Relaxed crystal structures

NiFe2Cl6 (P2/m), relaxed in r2SCAN+U+rVV10:
{"group": "P2/m", "cell": {"a": 3.513, "b": 9.519, "c": 6.278, "beta": 91.49}, "sites": [["Ni", "1a", 0, 0, 0], ["Fe", "2l", 0.5, 0.3338, 0.5], ["Cl", "2j", 0.5, 0.1633, 0], ["Cl", "2k", 0, 0.1731, 0.5], ["Cl", "2n", 0.2728, 0.5, 0.2515]]}

NiFe2Cl6 (C2/m), relaxed in r2SCAN+U+rVV10:
{"group": "C2/m", "cell": {"a": 6.128, "b": 10.665, "c": 6.151, "beta": 109.42}, "sites": [["Ni", "2a", 0, 0, 0], ["Fe", "4g", 0, 0.3327, 0], ["Cl", "4i", 0.7523, 0, 0.2335], ["Cl", "8j", 0.2403, 0.1623, 0.2356]]}

NiFe2Cl6 (Pnnm), relaxed in r2SCAN+U+rVV10:
{"group": "Pnnm", "cell": {"a": 5.613, "b": 5.87, "c": 11.006}, "sites": [["Ni", "2a", 0, 0, 0], ["Fe", "4e", 0, 0, 0.3342], ["Cl", "4g", 0.2663, 0.3267, 0], ["Cl", "8h", 0.2734, 0.333, 0.3367]]}

NiFe2Cl6 (C2/c), relaxed in r2SCAN+U+rVV10:
{"group": "C2/c", "cell": {"a": 11.822, "b": 10.905, "c": 6.313, "beta": 99.25}, "sites": [["Ni", "4e", 0, 0.9116, 0.25], ["Fe", "8f", 0.3124, 0.0932, 0.2], ["Cl", "8f", 0.1102, 0.0771, 0.1092], ["Cl", "8f", 0.3768, 0.2678, 0.3771], ["Cl", "8f", 0.3772, 0.0858, 0.8709]]}

FeCl2 (I-42d), relaxed in r2SCAN+U+rVV10:
{"group": "I-42d", "cell": {"a": 5.201, "c": 11.16}, "sites": [["Fe", "4a", 0, 0, 0], ["Cl", "8d", 0.2539, 0.25, 0.125]]}

NiFe2Cl6 (C2), relaxed in r2SCAN+U+rVV10:
{"group": "C2", "cell": {"a": 18.414, "b": 3.538, "c": 6.168, "beta": 109.25}, "sites": [["Ni", "2a", 0, 0, 0], ["Fe", "4c", 0.1662, 0.5129, 0.3299], ["Cl", "4c", 0.0782, 0.499, 0.925], ["Cl", "4c", 0.0822, 0.0014, 0.3971], ["Cl", "4c", 0.2495, 0.0268, 0.2582]]}

NiFe2Cl6 (C2), relaxed in r2SCAN+U+rVV10:
{"group": "C2", "cell": {"a": 18.476, "b": 3.537, "c": 5.789, "beta": 89.95}, "sites": [["Ni", "2a", 0, 0, 0], ["Fe", "4c", 0.1659, 0.5131, 0.9996], ["Cl", "4c", 0.0524, 0.4991, 0.7693], ["Cl", "4c", 0.1083, 0.0014, 0.2355], ["Cl", "4c", 0.2218, 0.0268, 0.7594]]}

NiFe2Cl6 (P21), relaxed in r2SCAN+U+rVV10:
{"group": "P2_1", "cell": {"a": 73.88, "b": 3.537, "c": 5.793, "beta": 89.85}, "sites": [["Ni", "2a", 0.0202, -0.0007, 0.0009], ["Ni", "2a", 0.0606, 0.4993, 0.0024], ["Ni", "2a", 0.101, -0.0007, 0.0032], ["Ni", "2a", 0.1414, 0.5, 0.003], ["Fe", "2a", 0.1828, 0.0142, 0.0026], ["Fe", "2a", 0.225, 0.5154, 0.003], ["Fe", "2a", 0.2673, 0.0156, 0.0035], ["Fe", "2a", 0.3096, 0.5156, 0.0032], ["Fe", "2a", 0.3519, 0.0156, 0.0027], ["Fe", "2a", 0.3942, 0.5156, 0.002], ["Fe", "2a", 0.4365, 0.0156, 0.0012], ["Fe", "2a", 0.4788, 0.5156, 0.0004], ["Cl", "2a", 0.0067, 0.4993, 0.2288], ["Cl", "2a", 0.0471, -0.0007, 0.2304], ["Cl", "2a", 0.0875, 0.4993, 0.2316], ["Cl", "2a", 0.128, -0.0006, 0.2314], ["Cl", "2a", 0.0337, 0.4993, 0.7729], ["Cl", "2a", 0.0741, -0.0007, 0.7743], ["Cl", "2a", 0.1144, 0.4993, 0.775], ["Cl", "2a", 0.1546, -0.0004, 0.7722], ["Cl", "2a", 0.1684, 0.5022, 0.239], ["Cl", "2a", 0.211, 0.0286, 0.2427], ["Cl", "2a", 0.2533, 0.5026, 0.2427], ["Cl", "2a", 0.2956, 0.0285, 0.2426], ["Cl", "2a", 0.338, 0.5026, 0.2421], ["Cl", "2a", 0.3803, 0.0286, 0.2414], ["Cl", "2a", 0.4226, 0.5026, 0.2407], ["Cl", "2a", 0.4649, 0.0286, 0.2399], ["Cl", "2a", 0.1968, 0.5273, 0.763], ["Cl", "2a", 0.2391, 0.0027, 0.7642], ["Cl", "2a", 0.2813, 0.5285, 0.7642], ["Cl", "2a", 0.3236, 0.0026, 0.7638], ["Cl", "2a", 0.3659, 0.5286, 0.7632], ["Cl", "2a", 0.4082, 0.0026, 0.7625], ["Cl", "2a", 0.4505, 0.5286, 0.7617], ["Cl", "2a", 0.4928, 0.0026, 0.7609]]}

NiFe2Cl6 (I-42d), relaxed in r2SCAN+U+rVV10:
{"group": "I-42d", "cell": {"a": 7.064, "c": 30.4}, "sites": [["Ni", "8d", 0.002, 0.25, 0.125], ["Fe", "16e", 0.0008, 0.7495, 0.7923], ["Cl", "16e", 0.0019, 0.2335, 0.8742], ["Cl", "16e", 0.0053, 0.2447, 0.2048], ["Cl", "16e", 0.0077, 0.7446, 0.7097]]}

NiCl2 (Fd-3m), relaxed in r2SCAN+U+rVV10:
{"group": "Fd-3m", "origin": 2, "cell": {"a": 9.827}, "sites": [["Ni", "16d", 0.5, 0.5, 0.5], ["Cl", "32e", 0.2555, 0.2555, 0.2555]]}

NiFe2Cl6 (C2/c), relaxed in r2SCAN+U+rVV10:
{"group": "C2/c", "cell": {"a": 13.131, "b": 3.538, "c": 16.882, "beta": 105.19}, "sites": [["Ni", "4a", 0, 0, 0], ["Fe", "8f", 0.3349, 0.0127, 0.8335], ["Cl", "8f", -0.025, 0.5009, 0.5909], ["Cl", "8f", 0.1861, 0.002, 0.5695], ["Cl", "8f", 0.1419, -0.0255, 0.2627]]}
